NH4At (Imm2)

The starting structure is a guess, made by putting other elements into another crystal's structure, with its cell estimated from like compounds, by learned potentials and a fit to DFT's volumes.

Structure relaxed by r2SCAN in our DFT code. Also run on that structure: the hybrid HSE06 (VASP). Relaxed separately: PBEsol (our DFT code).

Computing times, on virtual CPUs of a shared AMD EPYC server
Method | k-points | One run
r2SCAN (our DFT code) | 6×6×6 | 41 s on 1 CPU
PBEsol (our DFT code) | 6×6×6 | 38 s on 1 CPU
r2SCAN+D3(BJ) (our DFT code) | 6×6×6 | 24 s on 1 CPU
HSE06 (VASP) | 3×3×3 | not given
PBEsol0 (our DFT code) | 3×3×3 | 37 s on 1 CPU
One run is the wall time to compute the 6-atom cell from scratch, at fixed geometry with those k-points, plus any analysis of its bands, orbitals and charges, which differs between methods.

Spin-orbit coupling splits the 6p bands of At by 2 eV or more, so the gaps, masses and densities of states of a method without it are rough.

{"space_group": "Imm2 (No. 44)", "abc_angstrom": [5.391, 7.427, 5.17], "angles": [90, 90, 90], "sites": [["H", "4c", 0.1556, 0, 0.1201], ["H", "4d", 0, 0.1138, 0.8916], ["N", "2a", 0, 0, 0.0031], ["At", "2b", 0.5, 0, 0.486]]}

At 0 K, r2SCAN finds it unstable, with imaginary vibration at the zone centre (down to 112i cm⁻¹), though N12 in the program VASP finds no imaginary vibration at the zone centre.

Property | r2SCAN | HSE06 | PBEsol
Band gap (eV) | 3.44 | 3.89 | 2.96
Formation energy (eV/atom) | −0.486 | n/a | −0.497
Volume per atom (Å³) | 17.25 | n/a | 16.89
Harmonic-mean electron mass (m_e) | 0.288 | n/a | 0.277
Harmonic-mean hole mass (m_e) | 1.44 | n/a | 0.99
Mean electronic permittivity | 3.09 | n/a | 3.29

In r2SCAN the gap is direct; the valence edge is mainly At p. r2SCAN+D3(BJ) in our DFT code disagrees on the harmonic-mean hole mass, giving 1.99 m_e. LDA+SOC in the program VASP disagrees on the harmonic-mean hole mass, giving 0.61 m_e.